Relaxed point defects in MgCd4Se5 (I-4)

Each is one defect in a periodic cell, named by the atoms that it adds and removes. Nearby atoms may have rearranged, and its site needn't be the most stable one. Unless it was free, the lattice is the bulk crystal's, which may come from another functional.

One interstitial Fe atom (Cd20FeMg5Se25, atomic moments summing to 2.2 μB), loosely relaxed in r2SCAN+rVV10:
51
Lattice="0 9.5887 0 -9.5887 0 0 -4.7944 4.7944 15.1634" pbc="T T T"
Mg -0.027 0.018 0.021
Se -7.69 0.919 1.437
Se -3.861 2.918 1.521
Se -9.581 4.77 1.539
Se -5.741 6.689 1.482
Se -1.892 8.668 1.494
Mg -4.802 4.819 2.908
Cd -2.859 1.012 3.046
Cd -8.523 2.841 3.013
Cd -0.992 6.701 3.009
Cd -6.759 8.583 2.993
Se -10.425 1.84 4.539
Se -6.614 3.988 4.516
Se -3.025 5.745 4.503
Se -4.812 9.552 4.482
Se -8.708 7.723 4.559
Fe -4.419 4.116 5.824
Cd -11.406 3.718 6.072
Cd -7.702 5.832 6.074
Cd -3.858 7.705 6.079
Mg -9.576 9.581 6.056
Cd -5.736 11.407 6.08
Se -11.454 8.657 7.514
Se -7.735 10.535 7.532
Se -9.588 4.819 7.596
Se -5.749 6.715 7.642
Se -3.884 2.967 7.849
Cd -8.615 2.883 9.103
Cd -10.578 6.737 9.117
Cd -6.751 8.671 9.129
Mg -4.845 4.897 9.185
Cd -12.399 10.468 9.151
Se -6.71 3.914 10.599
Se -12.525 5.784 10.609
Se -4.807 9.621 10.639
Se -8.696 7.762 10.665
Se -10.509 11.494 10.671
Cd -11.554 3.851 12.121
Cd -7.69 5.816 12.134
Cd -5.77 11.573 12.134
Cd -3.852 7.695 12.174
Mg -9.597 9.628 12.155
Se -9.606 4.805 13.622
Se -11.473 8.693 13.608
Se -7.705 10.539 13.603
Se -5.74 6.672 13.699
Se -13.478 12.549 13.697
Cd -10.549 6.74 15.127
Cd -6.717 8.64 15.148
Cd -12.499 10.577 15.141
Cd -8.614 12.486 15.143

One interstitial Fe atom (Cd20FeMg5Se25, charge +1, atomic moments summing to 2.8 μB), relaxed in r2SCAN+rVV10:
51
Lattice="0 9.5887 0 -9.5887 0 0 -4.7944 4.7944 15.1634" pbc="T T T"
Mg -9.584 9.572 0.014
Se -7.695 0.914 1.474
Se -9.585 4.78 1.531
Se -5.728 6.675 1.546
Se -1.881 8.643 1.482
Se -3.848 2.897 1.551
Mg -4.788 4.788 2.94
Cd -2.856 0.956 3.02
Cd -8.669 2.809 2.993
Cd -10.511 6.737 3.003
Cd -6.73 8.602 3.023
Se -6.648 3.884 4.481
Se -2.952 5.696 4.509
Se -4.799 9.59 4.539
Se -10.514 1.855 4.602
Se -8.665 7.715 4.602
Cd -11.446 3.799 6.08
Fe -4.79 4.744 6.073
Cd -7.719 5.769 6.068
Cd -3.815 7.716 6.076
Mg -9.581 9.583 6.073
Cd -5.765 11.477 6.076
Se -11.444 8.646 7.54
Se -7.709 10.507 7.538
Se -9.577 4.783 7.618
Se -5.701 6.617 7.643
Se -3.856 2.935 7.672
Cd -10.559 6.718 9.129
Cd -6.751 8.651 9.14
Cd -8.61 12.426 9.13
Mg -4.785 4.782 9.207
Cd -12.412 10.478 9.156
Se -6.674 3.84 10.599
Se -12.491 5.726 10.606
Se -4.794 9.572 10.62
Se -8.653 7.692 10.665
Se -10.514 11.461 10.671
Mg -9.581 9.576 12.134
Cd -7.649 5.745 12.151
Cd -13.415 7.646 12.168
Cd -5.754 11.507 12.164
Cd -11.521 13.407 12.157
Se -11.452 8.654 13.607
Se -7.713 10.499 13.608
Se -9.583 4.783 13.653
Se -5.716 6.648 13.706
Se -13.454 12.497 13.707
Cd -6.719 8.609 15.149
Cd -10.543 6.719 15.155
Cd -12.447 10.539 15.153
Cd -8.62 12.436 15.153

One interstitial Fe atom (Cd20FeMg5Se25, charge +3, atomic moments summing to 4.4 μB), relaxed in r2SCAN+rVV10:
51
Lattice="0 9.5887 0 -9.5887 0 0 -4.7944 4.7944 15.1634" pbc="T T T"
Mg -9.578 9.579 0.014
Se -7.667 0.92 1.468
Se -3.834 2.896 1.525
Se -9.581 4.783 1.54
Se -5.733 6.672 1.524
Se -1.901 8.645 1.464
Mg -4.786 4.783 2.84
Cd -8.705 2.779 2.919
Cd -10.464 6.782 2.921
Cd -2.827 0.98 2.972
Cd -6.749 8.578 2.976
Se -4.788 9.576 4.455
Se -10.485 1.838 4.584
Se -6.549 3.916 4.613
Se -3.03 5.648 4.62
Se -8.683 7.726 4.584
Cd -11.313 3.753 6.087
Fe -4.792 4.784 6.077
Cd -7.862 5.802 6.079
Cd -3.77 7.85 6.071
Mg -9.583 9.577 6.07
Cd -5.817 11.303 6.064
Se -3.926 3.021 7.536
Se -5.663 6.542 7.535
Se -11.43 8.672 7.561
Se -7.738 10.479 7.563
Se -9.585 4.78 7.693
Cd -10.582 6.739 9.174
Cd -6.795 8.701 9.228
Cd -12.381 10.444 9.226
Cd -8.592 12.407 9.177
Mg -4.793 4.782 9.311
Se -6.681 3.83 10.625
Se -12.493 5.731 10.625
Se -4.792 9.573 10.61
Se -8.656 7.665 10.68
Se -10.521 11.485 10.68
Mg -9.583 9.577 12.133
Cd -7.642 5.738 12.19
Cd -13.414 7.651 12.194
Cd -5.747 11.503 12.191
Cd -11.527 13.416 12.191
Se -11.451 8.66 13.599
Se -7.712 10.493 13.596
Se -9.584 4.783 13.656
Se -5.707 6.65 13.713
Se -13.458 12.5 13.717
Cd -10.532 6.729 15.122
Cd -6.709 8.615 15.12
Cd -12.449 10.538 15.126
Cd -8.625 12.427 15.117

One interstitial Co atom (Cd20CoMg5Se25, charge +3, atomic moments summing to 3.5 μB), relaxed in r2SCAN+rVV10:
51
Lattice="0 9.5887 0 -9.5887 0 0 -4.7944 4.7944 15.1634" pbc="T T T"
Cd -5.768 1.973 0.03
Cd -1.948 3.874 0.01
Cd -7.673 5.809 0.012
Se -7.742 0.978 1.442
Se -1.895 8.683 1.417
Se -3.875 2.963 1.537
Se -9.591 4.818 1.497
Se -5.736 6.727 1.522
Cd -2.847 1.004 2.942
Cd -8.635 2.891 3.02
Mg -4.8 4.85 2.961
Cd -0.942 6.782 2.955
Cd -6.752 8.672 2.961
Se -2.89 5.737 4.419
Se -6.645 3.907 4.468
Se -4.826 9.686 4.461
Se -10.546 1.886 4.569
Se -8.679 7.788 4.573
Cd -3.862 7.695 5.76
Cd -7.757 5.76 5.879
Cd -5.815 1.955 6.013
Cd -1.93 3.867 5.971
Mg -9.658 9.614 6.015
Se -3.89 2.976 7.519
Se -9.567 4.81 7.514
Se -7.795 10.555 7.471
Se -11.658 8.601 7.636
Se -5.613 6.79 7.658
Cd -8.633 2.892 9.053
Mg -4.838 4.718 9.056
Cd -10.374 6.674 9.096
Co -3.869 7.724 9.072
Cd -6.922 8.723 9.057
Cd -12.426 10.789 9.062
Se -6.681 3.85 10.524
Se -12.582 5.908 10.465
Se -4.746 9.481 10.499
Se -10.524 11.554 10.631
Se -8.658 7.743 10.704
Cd -7.646 5.733 12.114
Mg -9.624 9.656 12.111
Cd -5.845 11.614 12.199
Cd -11.49 13.407 12.211
Cd -13.43 7.693 12.38
Se -9.602 4.868 13.622
Se -11.437 8.726 13.617
Se -7.737 10.523 13.571
Se -13.476 12.533 13.634
Se -5.786 6.674 13.701
Cd -8.645 12.485 15.127
Mg -4.802 4.813 15.156

One interstitial Co atom (Cd20CoMg5Se25, charge +1, atomic moments summing to 1.9 μB), relaxed in r2SCAN+rVV10:
51
Lattice="0 9.5887 0 -9.5887 0 0 -4.7944 4.7944 15.1634" pbc="T T T"
Mg -9.587 9.564 0.013
Se -7.667 0.881 1.449
Se -3.84 2.881 1.527
Se -9.56 4.734 1.531
Se -5.724 6.653 1.506
Se -1.871 8.613 1.483
Mg -4.784 4.777 2.904
Cd -2.837 0.952 3.005
Cd -8.577 2.779 2.985
Cd -10.513 6.681 2.988
Cd -6.732 8.556 3.003
Se -6.611 3.911 4.517
Se -2.981 5.693 4.516
Se -4.781 9.545 4.495
Se -10.464 1.83 4.561
Se -8.676 7.693 4.578
Co -4.51 4.231 5.83
Cd -11.382 3.747 6.055
Cd -7.696 5.788 6.085
Cd -3.845 7.683 6.09
Mg -9.569 9.56 6.058
Cd -5.785 11.366 6.055
Se -11.443 8.628 7.512
Se -7.733 10.506 7.547
Se -9.582 4.794 7.609
Se -5.734 6.67 7.637
Se -3.861 2.903 7.694
Cd -10.563 6.721 9.136
Cd -6.743 8.635 9.131
Cd -8.609 12.447 9.123
Mg -4.811 4.825 9.155
Cd -12.384 10.421 9.165
Se -6.669 3.858 10.581
Se -12.51 5.724 10.586
Se -4.798 9.589 10.623
Se -8.667 7.712 10.667
Se -10.508 11.464 10.662
Cd -7.649 5.76 12.128
Mg -9.579 9.589 12.141
Cd -5.751 11.531 12.149
Cd -11.534 13.408 12.135
Cd -13.422 7.65 12.151
Se -9.576 4.767 13.62
Se -11.453 8.643 13.593
Se -7.693 10.497 13.601
Se -5.711 6.635 13.695
Se -13.451 12.499 13.702
Cd -10.528 6.701 15.12
Cd -6.702 8.599 15.136
Cd -12.459 10.526 15.132
Cd -8.609 12.436 15.137

One interstitial Co atom (Cd20CoMg5Se25, charge -1, atomic moments summing to 1.8 μB), loosely relaxed in r2SCAN+rVV10:
51
Lattice="0 9.5887 0 -9.5887 0 0 -4.7944 4.7944 15.1634" pbc="T T T"
Cd -7.677 5.765 0.044
Cd -2.017 3.837 0.094
Mg -9.611 9.523 0.104
Se -7.681 0.904 1.467
Se -9.61 4.795 1.547
Se -5.7 6.679 1.537
Se -1.932 8.585 1.495
Se -3.95 2.894 1.616
Cd -8.588 2.852 3.004
Mg -4.827 4.805 3.032
Cd -6.732 8.596 3.021
Cd -2.861 10.531 3.007
Cd -10.554 6.718 3.076
Se -10.495 1.848 4.543
Se -6.678 3.876 4.523
Se -2.931 5.684 4.493
Se -4.797 9.559 4.53
Se -8.634 7.682 4.618
Cd -5.754 1.904 6.025
Cd -11.481 3.803 6.013
Cd -3.829 7.627 6.038
Mg -9.592 9.573 6.023
Cd -7.645 5.743 6.127
Se -3.838 2.88 7.542
Se -11.461 8.655 7.484
Se -7.745 10.537 7.488
Se -9.598 4.763 7.589
Se -5.655 6.654 7.682
Mg -4.85 4.613 9.088
Cd -10.647 6.688 9.069
Cd -6.982 8.672 9.141
Cd -12.409 10.558 9.059
Cd -8.703 12.4 9.139
Co -4.766 7.394 9.941
Se -12.601 5.686 10.524
Se -6.692 3.688 10.557
Se -4.76 9.628 10.589
Se -8.898 7.744 10.691
Se -10.605 11.518 10.717
Cd -6.729 6.268 11.398
Mg -9.681 9.634 12.161
Cd -5.804 11.49 12.247
Cd -11.461 3.939 12.258
Cd -13.464 7.619 12.417
Se -9.356 4.928 13.426
Se -11.46 8.645 13.702
Se -7.786 10.493 13.657
Se -13.451 12.517 13.72
Se -5.795 6.625 13.924
Cd -8.714 12.586 15.048
Cd -10.479 6.571 15.094

One interstitial Co atom (Cd20CoMg5Se25, atomic moments summing to 1.3 μB), loosely relaxed in r2SCAN+rVV10:
51
Lattice="0 9.5887 0 -9.5887 0 0 -4.7944 4.7944 15.1634" pbc="T T T"
Mg -0.011 9.566 0.017
Se -7.672 0.881 1.431
Se -3.845 2.884 1.522
Se -5.726 6.655 1.494
Se -1.88 8.62 1.487
Se -9.564 4.729 1.55
Mg -4.775 4.789 2.915
Cd -2.85 0.963 3.036
Cd -8.487 2.801 3.023
Cd -0.982 6.662 3.014
Cd -6.748 8.554 2.999
Se -10.402 1.774 4.519
Se -6.572 3.95 4.52
Se -3.005 5.7 4.526
Se -4.806 9.539 4.494
Se -8.69 7.672 4.565
Co -4.369 4.086 5.801
Cd -11.379 3.665 6.027
Cd -7.669 5.789 6.084
Cd -3.856 7.67 6.078
Mg -9.556 9.535 6.061
Cd -5.728 11.413 6.07
Se -11.449 8.628 7.512
Se -7.717 10.52 7.523
Se -9.583 4.781 7.577
Se -5.745 6.701 7.656
Se -3.869 2.953 7.787
Cd -10.569 6.696 9.107
Cd -6.751 8.656 9.131
Cd -12.413 10.449 9.13
Cd -8.61 12.448 9.099
Mg -4.842 4.856 9.163
Se -6.696 3.872 10.594
Se -12.517 5.734 10.593
Se -4.798 9.588 10.637
Se -8.689 7.721 10.658
Se -10.51 11.458 10.651
Cd -7.669 5.778 12.127
Mg -9.591 9.592 12.14
Cd -5.757 11.536 12.14
Cd -11.54 13.401 12.12
Cd -13.422 7.656 12.157
Se -9.587 4.765 13.616
Se -11.46 8.656 13.604
Se -7.697 10.495 13.597
Se -5.72 6.635 13.693
Se -13.459 12.506 13.7
Cd -10.531 6.702 15.121
Cd -6.696 8.602 15.147
Cd -12.481 10.534 15.149
Cd -8.606 12.442 15.139

One interstitial Co atom (Cd20CoMg5Se25, charge +2, atomic moments summing to 2.7 μB), relaxed in r2SCAN+rVV10:
51
Lattice="0 9.5887 0 -9.5887 0 0 -4.7944 4.7944 15.1634" pbc="T T T"
Cd -5.771 1.975 0.017
Cd -1.948 3.876 0.003
Cd -7.671 5.806 0
Se -7.745 0.978 1.437
Se -1.892 8.684 1.423
Se -3.876 2.964 1.533
Se -9.589 4.82 1.495
Se -5.737 6.724 1.526
Cd -2.854 1.007 2.954
Cd -8.638 2.888 3.022
Mg -4.804 4.841 2.966
Cd -0.944 6.779 2.967
Cd -6.76 8.673 2.965
Se -2.897 5.734 4.418
Se -6.654 3.907 4.468
Se -4.824 9.667 4.463
Se -10.543 1.885 4.57
Se -8.681 7.784 4.581
Cd -3.868 7.682 5.807
Cd -7.723 5.771 5.919
Cd -5.809 1.948 6.012
Cd -1.925 3.869 5.984
Mg -9.665 9.612 6.036
Se -3.893 2.98 7.521
Se -9.565 4.814 7.521
Se -7.79 10.563 7.473
Se -5.657 6.765 7.648
Se -11.62 8.628 7.607
Cd -8.629 2.896 9.059
Mg -4.838 4.74 9.054
Cd -10.405 6.694 9.088
Co -3.853 7.717 9.068
Cd -6.901 8.718 9.056
Cd -12.442 10.774 9.067
Se -6.677 3.856 10.533
Se -12.571 5.864 10.485
Se -4.765 9.521 10.513
Se -10.521 11.545 10.632
Se -8.666 7.745 10.696
Cd -7.644 5.747 12.111
Mg -9.622 9.649 12.11
Cd -5.818 11.584 12.169
Cd -11.499 13.423 12.183
Cd -13.434 7.698 12.323
Se -9.6 4.861 13.621
Se -11.443 8.721 13.612
Se -7.733 10.532 13.567
Se -13.473 12.538 13.637
Se -5.778 6.683 13.702
Mg -4.808 4.817 15.148
Cd -8.643 12.484 15.128
